Relaxed structures from a DFT study of these cases:
- the reaction Zr(NMe2)* + F* + HNMe2(g) → Zr(NMe2)2* + HF(g) at a top Zr atom (originally bonded to already come out onto the surface, 6.4 Å from its site, and has 6 F) on fluorinated monoclinic ZrO2(-111), with 18.0 F per nm²
- the reaction Zr(NMe2)2* + 2 F* → Zr vacancy + ZrF2(NMe2)2(g) at a top Zr atom (originally bonded to already come out onto the surface, 6.4 Å from its site, and has 6 F) on fluorinated monoclinic ZrO2(-111), with 18.0 F per nm²
- the reaction Zr* + 4 F* → Zr vacancy + ZrF4(g) at a top Zr atom (originally bonded to already come out onto the surface, 6.4 Å from its site, and has 6 F) on fluorinated monoclinic ZrO2(-111), with 18.0 F per nm²
- the reaction Zr* + 4 F* + 2 HNMe2(g) → Zr vacancy + ZrF2(NMe2)2(g) + 2 HF(g) at a top Zr atom (originally bonded to already come out onto the surface, 6.4 Å from its site, and has 6 F) on fluorinated monoclinic ZrO2(-111), with 18.0 F per nm²
- the reaction Zr(NMe2)* + F* + Ga(NMe2)3(g) → Zr(NMe2)2* + GaF(NMe2)2(g) at a top Zr atom (originally bonded to already come out onto the surface, 6.4 Å from its site, and has 6 F) on fluorinated monoclinic ZrO2(-111), with 18.0 F per nm²
- the reaction Zr* + 4 F* + 2 Ga(NMe2)3(g) → Zr vacancy + ZrF2(NMe2)2(g) + 2 GaF(NMe2)2(g) at a top Zr atom (originally bonded to already come out onto the surface, 6.4 Å from its site, and has 6 F) on fluorinated monoclinic ZrO2(-111), with 18.0 F per nm²
- a top Zr atom (originally bonded to already come out onto the surface, 6.4 Å from its site, and has 6 F) carrying 1 NMe2 (the surface has 1 F fewer) on fluorinated monoclinic ZrO2(-111), with 18.0 F per nm²
- a top Zr atom (originally bonded to already come out onto the surface, 6.4 Å from its site, and has 6 F) carrying 2 NMe2 (the surface has 2 F fewer) on fluorinated monoclinic ZrO2(-111), with 18.0 F per nm²

They can include metastable forms and reference structures, such as a clean host or a free molecule. Learned potentials proposed many of the starting structures, and made any amorphous part.

A slab (C4F46H12N2O48Zr36), relaxed in r2SCAN+rVV10 with the first 48 atoms held:
148
Lattice="11.9703 0 0 -4.9808 11.1149 0 0 0 30" pbc="T T F"
F 9.416 1.998 6.005
F 3.769 5.708 6.004
F -1.879 9.416 6
F 6.556 1.361 6.582
F 0.907 5.067 6.582
F 7.224 8.771 6.582
F 2.499 2.951 6.812
F 8.819 6.657 6.812
F 3.168 10.36 6.813
F -0.054 2.424 6.918
F 6.268 6.127 6.92
F 0.618 9.832 6.919
F 1.662 0.015 7.116
F 7.983 3.722 7.116
F 2.332 7.427 7.116
F 10.669 0.321 7.457
F 5.018 4.027 7.457
F -0.633 7.733 7.457
Zr 9.733 2.516 7.792
Zr 4.082 6.221 7.793
Zr -1.568 9.925 7.79
O 4.276 0.652 7.855
O -1.375 4.358 7.854
O 4.945 8.062 7.856
Zr 6.382 0.217 8.083
Zr 0.73 3.923 8.081
Zr 7.05 7.628 8.082
Zr 3.832 2.529 8.253
Zr -1.818 6.235 8.253
Zr 4.502 9.94 8.254
F 8.421 0.907 8.529
F 2.77 4.612 8.528
F -2.88 8.319 8.529
Zr 0.496 0.382 8.725
Zr 6.815 4.087 8.724
Zr 1.165 7.793 8.724
F 1.828 2.098 8.913
F 8.149 5.802 8.914
F 2.499 9.507 8.915
O 5.924 2.207 8.965
O 0.273 5.912 8.964
O 6.593 9.617 8.966
O -0.662 2.122 9.224
O 5.658 5.827 9.225
O 0.008 9.533 9.225
O 8.57 3.279 9.473
O 2.92 6.984 9.473
O -2.73 10.69 9.473
O 3.84 2.937 10.216
O -1.807 6.652 10.2
O 4.521 10.407 10.2
O 1.007 3.931 10.546
O 7.338 7.628 10.545
O 6.663 0.239 10.555
O 0.233 0.314 10.82
O 6.553 4.002 10.823
O 0.899 7.707 10.845
Zr 6.201 9.439 11.149
Zr 5.546 2.03 11.163
Zr -0.103 5.737 11.167
Zr -0.26 2.361 11.283
O -1.401 4.149 11.341
Zr 6.041 6.072 11.342
O 4.916 7.868 11.253
O 4.249 0.459 11.355
Zr 0.415 9.772 11.351
Zr 8.615 3.536 11.484
Zr 2.969 7.251 11.521
Zr -2.684 10.964 11.523
O 9.755 1.751 11.615
O 4.08 5.435 11.558
O -1.571 9.154 11.585
Zr 8.463 0.148 11.813
Zr 2.823 3.851 11.824
Zr -2.845 7.562 11.774
O 1.766 1.89 12.104
O 8.098 5.56 12.101
O 2.495 9.312 12.058
O -3.981 9.409 12.318
O 7.342 1.998 12.354
O 1.684 5.666 12.364
O 4.542 2.942 12.733
O -1.189 6.604 12.68
O 5.175 10.309 12.7
F -0.208 2.728 13.384
O 6.046 6.436 13.395
O 0.523 10.098 13.39
O 3.309 7.433 13.612
F 8.804 3.717 13.697
O -2.358 11.099 13.754
O -3.285 7.442 13.921
O 8.096 0.023 13.997
O 2.451 3.719 13.96
F 0.773 7.582 14.075
Zr 1.452 1.778 14.249
Zr 7.677 5.542 14.192
Zr 2.216 9.183 14.198
O 0.208 0.192 14.389
F 0.047 5.237 14.531
Zr -3.53 9.466 14.513
Zr 2.059 5.762 14.591
F 9.764 1.746 14.749
Zr 7.57 2.042 14.655
O 6.534 3.89 14.699
F 6.317 8.849 14.659
O 5.666 1.456 14.834
Zr 4.54 3.354 14.814
Zr -1.243 6.98 14.756
Zr 5.261 10.907 14.768
O -1.533 8.98 14.882
O 4.109 5.371 14.969
Zr -0.564 10.88 15.034
Zr 4.902 7.198 15.173
F 3.28 1.643 15.296
F 4.039 9.237 15.328
F 9.381 5.541 15.441
F 6.81 6.448 15.806
F 2.507 7.432 15.813
F 1.198 9.902 15.813
F 1.047 2.457 16.069
F 1.816 4.979 16.394
F -3.793 9.576 16.389
F 7.863 1.943 16.526
F -0.36 6.974 16.45
H -1.031 3.516 16.636
F 5.493 10.905 16.65
F 3.961 3.412 16.753
F -1.043 10.796 16.864
F 4.862 7.376 17.045
C -1.228 3.558 17.708
H -1.794 4.478 17.912
H 10.098 2.707 17.971
Zr 1.979 3.424 18.034
N 0.007 3.535 18.452
H 0.617 0.657 18.669
H -2.95 10.706 18.667
N 2.459 1.647 18.862
H 4.291 0.593 19.006
C 1.604 0.5 19.106
H 4.414 2.348 19.228
F 2.87 4.627 19.233
C 3.789 1.473 19.424
C -0.207 3.645 19.888
H 1.481 0.324 20.184
H -0.704 4.588 20.15
H -0.819 2.813 20.261
H 0.745 3.616 20.431
H 3.735 1.347 20.514

A slab (C4F46H12N2O48Zr36), relaxed in r2SCAN+rVV10 with the first 48 atoms held:
148
Lattice="11.9703 0 0 -4.9808 11.1149 0 0 0 30" pbc="T T F"
F 9.416 1.998 6.005
F 3.769 5.708 6.004
F -1.879 9.416 6
F 6.556 1.361 6.582
F 0.907 5.067 6.582
F 7.224 8.771 6.582
F 2.499 2.951 6.812
F 8.819 6.657 6.812
F 3.168 10.36 6.813
F -0.054 2.424 6.918
F 6.268 6.127 6.92
F 0.618 9.832 6.919
F 1.662 0.015 7.116
F 7.983 3.722 7.116
F 2.332 7.427 7.116
F 10.669 0.321 7.457
F 5.018 4.027 7.457
F -0.633 7.733 7.457
Zr 9.733 2.516 7.792
Zr 4.082 6.221 7.793
Zr -1.568 9.925 7.79
O 4.276 0.652 7.855
O -1.375 4.358 7.854
O 4.945 8.062 7.856
Zr 6.382 0.217 8.083
Zr 0.73 3.923 8.081
Zr 7.05 7.628 8.082
Zr 3.832 2.529 8.253
Zr -1.818 6.235 8.253
Zr 4.502 9.94 8.254
F 8.421 0.907 8.529
F 2.77 4.612 8.528
F -2.88 8.319 8.529
Zr 0.496 0.382 8.725
Zr 6.815 4.087 8.724
Zr 1.165 7.793 8.724
F 1.828 2.098 8.913
F 8.149 5.802 8.914
F 2.499 9.507 8.915
O 5.924 2.207 8.965
O 0.273 5.912 8.964
O 6.593 9.617 8.966
O -0.662 2.122 9.224
O 5.658 5.827 9.225
O 0.008 9.533 9.225
O 8.57 3.279 9.473
O 2.92 6.984 9.473
O -2.73 10.69 9.473
O 3.842 2.953 10.198
O -1.816 6.648 10.215
O 4.532 10.392 10.201
O 6.673 0.234 10.537
O 0.998 3.95 10.53
O 7.346 7.632 10.59
O 0.226 0.3 10.833
O 6.555 4.006 10.821
O 0.899 7.707 10.841
Zr 5.549 2.019 11.134
Zr -0.132 5.748 11.161
Zr 6.238 9.439 11.171
O 4.246 0.468 11.287
Zr -0.258 2.358 11.287
O -1.402 4.142 11.341
O 4.917 7.873 11.272
Zr 0.388 9.782 11.344
Zr 6.039 6.069 11.364
Zr 8.617 3.542 11.487
Zr 2.979 7.263 11.497
O 9.751 1.743 11.618
O 4.06 5.449 11.573
O -1.572 9.15 11.577
Zr -2.692 10.979 11.569
Zr 8.472 0.141 11.774
Zr 2.797 3.834 11.778
Zr -2.834 7.575 11.83
O 1.733 1.926 12.086
O 8.096 5.553 12.117
O 2.476 9.306 12.051
O 7.346 1.988 12.33
O 1.667 5.681 12.365
O -3.964 9.407 12.388
O 4.538 2.975 12.663
O -1.156 6.564 12.734
O 5.165 10.3 12.703
F -0.257 2.669 13.388
O 6.022 6.411 13.422
O 0.47 10.126 13.383
O 2.694 0.088 13.663
F 8.859 3.668 13.688
O 3.262 7.409 13.654
O 2.446 3.74 13.927
O -3.257 7.426 13.932
O 8.085 0.007 13.956
F 0.768 7.578 14.147
Zr 2.143 9.23 14.143
Zr 7.703 5.536 14.198
Zr 1.425 1.758 14.318
O 0.185 0.135 14.389
O 6.562 3.845 14.516
Zr 2.105 5.757 14.452
O 5.611 1.399 14.564
Zr 7.506 1.997 14.554
F 6.246 8.815 14.63
Zr 4.566 3.342 14.699
Zr -3.535 9.482 14.676
Zr -1.255 7.005 14.834
O -1.48 8.997 14.845
Zr 5.238 10.855 14.759
F 0.18 5.285 14.871
F 9.626 1.672 15.021
O 4.06 5.305 15.093
Zr -0.664 10.917 15.116
Zr 4.882 7.163 15.221
F 3.931 9.19 15.339
F 3.268 1.849 15.396
F 9.388 5.502 15.454
F 6.708 6.266 15.833
F 1.107 9.804 15.789
F 0.765 2.537 15.923
F 2.477 7.089 15.953
F -2.672 10.857 16.041
F -3.816 8.545 16.317
F 7.413 1.761 16.527
F -0.55 7.095 16.603
F 5.644 10.631 16.603
F 5.055 3.152 16.676
F 4.74 0.428 16.967
F 4.896 7.47 17.077
H 3.11 10.689 17.424
Zr 5.92 1.927 18.329
H 6.819 5.564 18.403
C 2.936 10.504 18.483
H 8.947 4.265 18.645
H 2.518 9.493 18.586
H 5.29 4.757 18.786
N 7.033 0.391 19.023
N 6.993 3.525 18.965
H 3.914 10.513 18.982
C 6.346 4.823 19.062
H 8.85 2.6 19.253
C 8.396 3.59 19.317
F 4.316 2.118 19.374
H 6.394 5.213 20.087
H 8.535 3.97 20.338
C 6.797 0.22 20.45
H 1.364 10.361 20.674
H 6.116 0.991 20.832
H 7.733 0.306 21.017

A slab (C4F46H12N2O48Zr36), relaxed in r2SCAN+rVV10 with the first 48 atoms held:
148
Lattice="11.9703 0 0 -4.9808 11.1149 0 0 0 30" pbc="T T F"
F 9.416 1.998 6.005
F 3.769 5.708 6.004
F -1.879 9.416 6
F 6.556 1.361 6.582
F 0.907 5.067 6.582
F 7.224 8.771 6.582
F 2.499 2.951 6.812
F 8.819 6.657 6.812
F 3.168 10.36 6.813
F -0.054 2.424 6.918
F 6.268 6.127 6.92
F 0.618 9.832 6.919
F 1.662 0.015 7.116
F 7.983 3.722 7.116
F 2.332 7.427 7.116
F 10.669 0.321 7.457
F 5.018 4.027 7.457
F -0.633 7.733 7.457
Zr 9.733 2.516 7.792
Zr 4.082 6.221 7.793
Zr -1.568 9.925 7.79
O 4.276 0.652 7.855
O -1.375 4.358 7.854
O 4.945 8.062 7.856
Zr 6.382 0.217 8.083
Zr 0.73 3.923 8.081
Zr 7.05 7.628 8.082
Zr 3.832 2.529 8.253
Zr -1.818 6.235 8.253
Zr 4.502 9.94 8.254
F 8.421 0.907 8.529
F 2.77 4.612 8.528
F -2.88 8.319 8.529
Zr 0.496 0.382 8.725
Zr 6.815 4.087 8.724
Zr 1.165 7.793 8.724
F 1.828 2.098 8.913
F 8.149 5.802 8.914
F 2.499 9.507 8.915
O 5.924 2.207 8.965
O 0.273 5.912 8.964
O 6.593 9.617 8.966
O -0.662 2.122 9.224
O 5.658 5.827 9.225
O 0.008 9.533 9.225
O 8.57 3.279 9.473
O 2.92 6.984 9.473
O -2.73 10.69 9.473
O 3.852 2.969 10.197
O -1.814 6.657 10.213
O 4.537 10.384 10.197
O 6.676 0.24 10.534
O 1.003 3.951 10.534
O 7.346 7.634 10.589
O 0.226 0.302 10.83
O 6.55 4.005 10.825
O 0.895 7.709 10.834
Zr 5.557 2.017 11.134
O 4.241 0.462 11.245
Zr -0.134 5.752 11.161
Zr 6.237 9.439 11.173
Zr -0.263 2.362 11.283
O -1.406 4.149 11.322
O 4.909 7.869 11.26
Zr 0.383 9.786 11.336
Zr 6.041 6.074 11.374
Zr 8.61 3.555 11.491
Zr 2.976 7.268 11.5
O 9.755 1.755 11.616
O 4.071 5.439 11.623
O -1.566 9.151 11.592
Zr -2.691 10.982 11.558
Zr 8.48 0.152 11.759
Zr 2.792 3.825 11.775
Zr -2.839 7.576 11.83
O 1.733 1.92 12.081
O 8.093 5.567 12.114
O 2.45 9.303 12.05
O 7.352 1.997 12.345
O 1.667 5.693 12.36
O -3.962 9.413 12.388
O 4.488 2.863 12.674
O -1.157 6.565 12.734
O 5.188 10.297 12.702
F -0.214 2.74 13.376
O 6.046 6.49 13.427
O 0.47 10.219 13.386
O 2.695 0.087 13.661
F 8.89 3.716 13.69
O 3.261 7.44 13.668
O 8.116 0.014 13.855
O 2.457 3.759 13.923
O -3.25 7.443 13.931
F 0.77 7.618 14.125
Zr 2.141 9.287 14.143
Zr 7.701 5.537 14.21
Zr 1.422 1.768 14.31
O 6.512 3.874 14.276
O 0.183 0.151 14.403
Zr 2.11 5.772 14.443
Zr 7.608 2.024 14.575
Zr 4.591 3.366 14.67
F 6.243 8.848 14.674
Zr -3.541 9.496 14.667
O 5.707 1.44 14.782
F 9.764 1.725 14.825
Zr -1.251 7.025 14.826
O -1.477 9.021 14.843
Zr 5.21 10.868 14.773
F 0.186 5.316 14.877
O 4.074 5.32 15.083
Zr -0.677 10.932 15.097
Zr 4.885 7.179 15.195
F 3.29 1.837 15.348
F 3.905 9.213 15.359
F 9.394 5.533 15.456
F 6.683 6.213 15.848
F 1.028 9.773 15.791
F 0.808 2.567 15.929
F 2.456 7.063 15.974
F -2.66 10.864 16.051
F 7.832 0.68 16.195
F -3.8 8.548 16.313
F 7.682 3.025 16.42
F -0.559 7.12 16.607
F 5.639 10.702 16.625
F 5.007 3.133 16.687
F 4.695 0.469 17.045
F 4.909 7.498 17.059
Zr 6.396 1.69 17.657
H 6.355 4.656 17.943
H 3.813 10.519 18.538
H 1.75 9.085 18.572
N 6.787 0.065 18.741
H 8.604 1.151 18.658
H 0.183 9.878 18.817
C 8.205 0.187 19.028
C 6.373 4.41 19.003
C 1.236 9.903 19.093
N 6.385 2.966 19.221
H 7.263 4.879 19.44
H 5.49 4.866 19.467
H 8.407 0.181 20.106
H 1.317 9.716 20.172
C 6.479 2.668 20.639
H 6.462 1.592 20.806
H 7.399 3.083 21.072
H 5.635 3.113 21.181
